Relaxed structures: P63/mmc WSe2(0001) on C2/m AlNbO4(001)

10 cells of WSe2(0001) on 4 of AlNbO4(001), with [1-210] along [1-10]; the film is strained by +0.7% and −4.2% in the plane and +1.3% along its normal. The learned potential PET-MAD placed the film on the substrate, for up to three pairs of terminations. DFT then relaxed up to 6 Å on each side of the interface, with the rest of the substrate held and the rest of the film rigid, and the same atoms of each slab alone.

The interface (24 Al, 24 Nb, 96 O, 80 Se and 40 W atoms), relaxed in r2SCAN+rVV10:
264
Lattice="1.8774 6.0536 0 -13.142 6.0536 0 0 0 57.6" pbc="T T F"
O -1.879 2.042 7.246
O -11.266 8.096 7.246
O -7.511 8.096 7.246
O -3.756 8.096 7.246
O -7.51 4.274 7.379
O -3.755 4.274 7.379
O 0 4.274 7.379
O -9.387 10.327 7.379
O -9.387 5.829 7.502
O -5.632 5.829 7.502
O -1.877 5.829 7.502
O -11.264 11.882 7.502
Al -5.632 3.841 7.627
Al -1.877 3.84 7.627
Al -11.264 9.894 7.627
Al -7.509 9.894 7.627
Nb -11.265 6.357 7.893
Nb -7.51 6.357 7.893
Nb -3.755 6.357 7.893
Nb -0.001 6.357 7.893
O -5.633 3.739 9.416
O -1.879 3.739 9.416
O -11.266 9.792 9.416
O -7.511 9.792 9.416
O -11.266 6.489 9.682
O -7.511 6.489 9.682
O -3.756 6.489 9.682
O -0.001 6.489 9.682
Nb -5.635 3.883 11.199
Nb -1.88 3.883 11.199
Nb -11.267 9.937 11.199
Nb -7.513 9.936 11.199
O -7.511 4.408 11.397
O -3.756 4.408 11.397
O -0.002 4.408 11.397
O -9.389 10.462 11.397
Al -11.265 6.345 11.532
Al -7.51 6.345 11.532
Al -3.755 6.345 11.532
Al 0 6.345 11.532
O -1.879 2.115 11.787
O -9.386 6.001 11.755
O -5.632 6.001 11.755
O -1.877 6.001 11.755
O -11.266 8.168 11.787
O -7.511 8.168 11.787
O -3.756 8.168 11.787
O -11.264 12.054 11.755
O -5.632 4.049 13.482
O -1.877 4.049 13.482
O -11.265 6.226 13.513
O -7.51 6.226 13.513
O -3.755 6.226 13.513
O 0 6.226 13.513
O -11.265 10.102 13.482
O -7.51 10.102 13.482
Al -9.387 5.876 13.723
Al -5.632 5.876 13.723
Al -1.877 5.876 13.723
Al -11.265 11.929 13.723
O -3.755 1.758 13.891
O 0 1.757 13.891
O -9.387 7.811 13.891
O -5.632 7.811 13.891
Nb -1.877 2.283 14.098
Nb -11.265 8.337 14.098
Nb -7.51 8.337 14.098
Nb -3.755 8.337 14.098
O -9.387 5.721 15.55
O -5.632 5.721 15.55
O -1.877 5.721 15.55
O -11.265 11.775 15.55
O -1.877 2.424 15.885
O -11.265 8.478 15.885
O -7.51 8.478 15.885
O -3.755 8.478 15.885
Nb -9.387 5.863 17.337
Nb -5.632 5.863 17.337
Nb -1.877 5.863 17.337
Nb -11.265 11.916 17.337
O -11.265 6.388 17.544
O -7.51 6.388 17.544
O -3.755 6.388 17.544
O 0 6.388 17.544
Al -1.877 2.27 17.712
Al -11.265 8.323 17.712
Al -7.51 8.323 17.712
Al -3.755 8.323 17.712
O -3.755 1.919 17.922
O 0 1.919 17.922
O -9.387 7.973 17.922
O -5.632 7.973 17.922
O -5.632 4.097 17.953
O -1.877 4.097 17.953
O -11.265 10.15 17.953
O -7.51 10.15 17.953
O -9.387 6.034 19.643
O -5.632 6.036 19.64
O -1.877 6.034 19.639
O -11.265 12.086 19.641
O -1.878 2.147 19.681
O -11.264 8.201 19.682
O -7.509 8.201 19.683
O -3.755 8.201 19.681
Al -3.755 1.802 19.907
Al 0 1.801 19.905
Al -9.386 7.855 19.911
Al -5.633 7.856 19.913
O -7.51 3.736 20.037
O -3.754 3.734 20.036
O 0 3.734 20.034
O -9.388 9.789 20.035
Nb -5.632 4.262 20.232
Nb -1.876 4.26 20.233
Nb -11.264 10.313 20.24
Nb -7.511 10.314 20.239
O -0.002 1.66 21.748
O -9.383 7.723 21.757
O -5.631 7.726 21.761
O -1.882 7.716 21.753
O -9.392 4.392 22.019
O -5.63 4.404 22.012
O -1.873 4.399 22.014
O -11.267 10.441 22.021
Nb -3.758 1.795 23.54
Nb -0.004 1.784 23.535
Nb -9.386 7.848 23.547
Nb -5.631 7.859 23.551
Al -5.629 4.309 23.805
Al -1.876 4.297 23.81
Al -11.271 10.34 23.826
Al -7.516 10.352 23.821
O -1.882 2.314 23.919
O -11.269 8.359 23.922
O -7.507 8.38 23.933
O -3.753 8.389 23.928
O -7.508 3.891 24.043
O -3.748 3.886 24.038
O -0.003 3.867 24.042
O -9.395 9.927 24.047
O -0.023 0.04 24.167
O -9.393 6.1 24.165
O -5.614 6.109 24.175
O -1.878 6.103 24.178
Se -4.403 2.761 27.097
Se -1.231 3.39 27.09
Se -9.836 4.586 27.066
Se -6.654 5.183 27.08
Se -3.472 5.797 27.084
Se -0.277 6.412 27.079
Se -12.105 7.025 27.069
Se -8.911 7.627 27.062
Se -5.707 8.213 27.076
Se -11.169 10.054 27.066
W -10.303 6.408 28.743
W -9.366 9.437 28.746
W -2.607 2.163 28.779
W 0.584 2.782 28.757
W -8.049 3.976 28.759
W -4.86 4.583 28.774
W -1.672 5.202 28.774
W 1.522 5.809 28.757
W -7.114 7.004 28.753
W -3.923 7.603 28.776
Se -9.852 4.596 30.434
Se -6.665 5.196 30.449
Se -12.094 7.019 30.438
Se -8.914 7.622 30.432
Se -5.728 8.217 30.448
Se -11.158 10.046 30.438
Se -4.407 2.77 30.462
Se -1.207 3.384 30.455
Se -3.469 5.796 30.465
Se -0.266 6.406 30.46
Se -0.648 1.61 33.854
Se -6.093 3.426 33.854
Se -2.901 4.032 33.854
Se 0.291 4.637 33.854
Se -8.346 5.848 33.854
Se -5.154 6.453 33.854
Se -1.962 7.058 33.854
Se -10.598 8.269 33.854
Se -7.407 8.874 33.854
Se -9.66 11.296 33.854
W -2.446 2.219 35.542
W 0.746 2.824 35.542
W -7.891 4.035 35.542
W -4.699 4.64 35.542
W -1.507 5.245 35.542
W 1.684 5.851 35.542
W -10.143 6.456 35.542
W -6.952 7.061 35.542
W -3.76 7.667 35.542
W -9.205 9.483 35.542
Se -0.647 1.611 37.23
Se -6.092 3.427 37.23
Se -2.9 4.032 37.23
Se 0.292 4.637 37.23
Se -8.345 5.848 37.23
Se -5.153 6.454 37.23
Se -1.961 7.059 37.23
Se -10.597 8.27 37.23
Se -7.406 8.875 37.23
Se -9.659 11.296 37.23
Se -2.449 2.219 40.48
Se 0.743 2.824 40.48
Se -7.893 4.035 40.48
Se -4.702 4.64 40.48
Se -1.51 5.246 40.48
Se 1.682 5.851 40.48
Se -10.146 6.456 40.48
Se -6.955 7.062 40.48
Se -3.763 7.667 40.48
Se -9.207 9.483 40.48
W -0.65 1.611 42.168
W -6.095 3.427 42.168
W -2.903 4.033 42.168
W 0.288 4.638 42.168
W -8.348 5.849 42.168
W -5.156 6.454 42.168
W -1.964 7.059 42.168
W -10.601 8.27 42.168
W -7.409 8.875 42.168
W -9.662 11.297 42.168
Se -2.449 2.219 43.856
Se 0.743 2.824 43.856
Se -7.893 4.035 43.856
Se -4.702 4.64 43.856
Se -1.51 5.246 43.856
Se 1.681 5.851 43.856
Se -10.146 6.456 43.856
Se -6.955 7.062 43.856
Se -3.763 7.667 43.856
Se -9.208 9.483 43.856
Se -0.64 1.61 47.188
Se -6.084 3.426 47.188
Se -2.893 4.032 47.188
Se 0.299 4.637 47.188
Se -8.337 5.848 47.188
Se -5.146 6.453 47.188
Se -1.954 7.059 47.188
Se -10.59 8.269 47.188
Se -7.399 8.875 47.188
Se -9.652 11.296 47.188
W -2.436 2.22 48.871
W 0.755 2.825 48.871
W -7.881 4.036 48.871
W -4.689 4.641 48.871
W -1.498 5.246 48.871
W 1.694 5.852 48.871
W -10.134 6.457 48.871
W -6.942 7.062 48.871
W -3.751 7.668 48.871
W -9.195 9.484 48.871
Se -0.634 1.611 50.558
Se -6.078 3.428 50.558
Se -2.887 4.033 50.558
Se 0.305 4.638 50.558
Se -8.331 5.849 50.558
Se -5.139 6.454 50.558
Se -1.948 7.06 50.558
Se -10.584 8.27 50.558
Se -7.392 8.876 50.558
Se -9.645 11.297 50.558

The strained slab of P63/mmc WSe2(0001) alone (80 Se and 40 W atoms), relaxed in r2SCAN+rVV10:
120
Lattice="1.8774 6.0536 0 -13.142 6.0536 0 0 0 38.4" pbc="T T F"
Se -4.329 2.837 7.494
Se -1.138 3.442 7.494
Se -9.774 4.653 7.495
Se -6.582 5.258 7.495
Se -3.391 5.863 7.495
Se -0.199 6.469 7.495
Se -12.027 7.074 7.495
Se -8.835 7.68 7.495
Se -5.644 8.285 7.494
Se -11.088 10.101 7.494
W -2.533 2.228 9.179
W 0.659 2.833 9.179
W -7.977 4.044 9.179
W -4.785 4.649 9.179
W -1.594 5.255 9.179
W 1.598 5.86 9.179
W -10.23 6.465 9.18
W -7.038 7.071 9.179
W -3.847 7.676 9.179
W -9.291 9.492 9.18
Se -4.329 2.837 10.864
Se -1.138 3.442 10.864
Se -9.774 4.653 10.864
Se -6.582 5.258 10.864
Se -3.391 5.864 10.863
Se -0.199 6.469 10.864
Se -12.027 7.074 10.864
Se -8.835 7.68 10.864
Se -5.644 8.285 10.864
Se -11.088 10.101 10.864
Se -0.649 1.647 14.145
Se -6.094 3.464 14.145
Se -2.902 4.069 14.145
Se 0.289 4.674 14.145
Se -8.347 5.885 14.145
Se -5.155 6.49 14.145
Se -1.964 7.096 14.145
Se -10.6 8.306 14.145
Se -7.408 8.912 14.145
Se -9.661 11.333 14.145
W -2.447 2.256 15.833
W 0.744 2.861 15.833
W -7.892 4.072 15.833
W -4.7 4.678 15.833
W -1.509 5.283 15.833
W 1.683 5.888 15.833
W -10.145 6.494 15.833
W -6.953 7.099 15.833
W -3.762 7.704 15.833
W -9.206 9.52 15.833
Se -0.648 1.648 17.521
Se -6.093 3.464 17.521
Se -2.901 4.069 17.521
Se 0.29 4.675 17.521
Se -8.346 5.886 17.521
Se -5.154 6.491 17.521
Se -1.963 7.096 17.521
Se -10.599 8.307 17.521
Se -7.407 8.912 17.521
Se -9.66 11.334 17.521
Se -2.45 2.256 20.771
Se 0.742 2.862 20.771
Se -7.895 4.072 20.771
Se -4.703 4.678 20.771
Se -1.511 5.283 20.771
Se 1.68 5.888 20.771
Se -10.148 6.494 20.771
Se -6.956 7.099 20.771
Se -3.764 7.704 20.771
Se -9.209 9.521 20.771
W -0.652 1.649 22.459
W -6.096 3.465 22.459
W -2.905 4.07 22.459
W 0.287 4.675 22.459
W -8.349 5.886 22.459
W -5.157 6.491 22.459
W -1.966 7.097 22.459
W -10.602 8.307 22.459
W -7.41 8.913 22.459
W -9.663 11.334 22.459
Se -2.45 2.256 24.146
Se 0.741 2.862 24.146
Se -7.895 4.072 24.146
Se -4.703 4.678 24.146
Se -1.512 5.283 24.146
Se 1.68 5.888 24.146
Se -10.148 6.494 24.146
Se -6.956 7.099 24.146
Se -3.764 7.704 24.146
Se -9.209 9.521 24.146
Se -0.641 1.648 27.479
Se -6.086 3.464 27.479
Se -2.894 4.069 27.479
Se 0.297 4.675 27.479
Se -8.339 5.885 27.479
Se -5.147 6.491 27.479
Se -1.955 7.096 27.479
Se -10.592 8.307 27.479
Se -7.4 8.912 27.479
Se -9.653 11.334 27.479
W -2.438 2.257 29.161
W 0.754 2.862 29.161
W -7.882 4.073 29.161
W -4.691 4.678 29.161
W -1.499 5.284 29.161
W 1.693 5.889 29.161
W -10.135 6.495 29.161
W -6.944 7.1 29.161
W -3.752 7.705 29.161
W -9.196 9.521 29.161
Se -0.635 1.649 30.848
Se -6.08 3.465 30.848
Se -2.888 4.07 30.848
Se 0.304 4.676 30.848
Se -8.333 5.886 30.848
Se -5.141 6.492 30.848
Se -1.949 7.097 30.848
Se -10.586 8.308 30.848
Se -7.394 8.913 30.848
Se -9.647 11.335 30.848
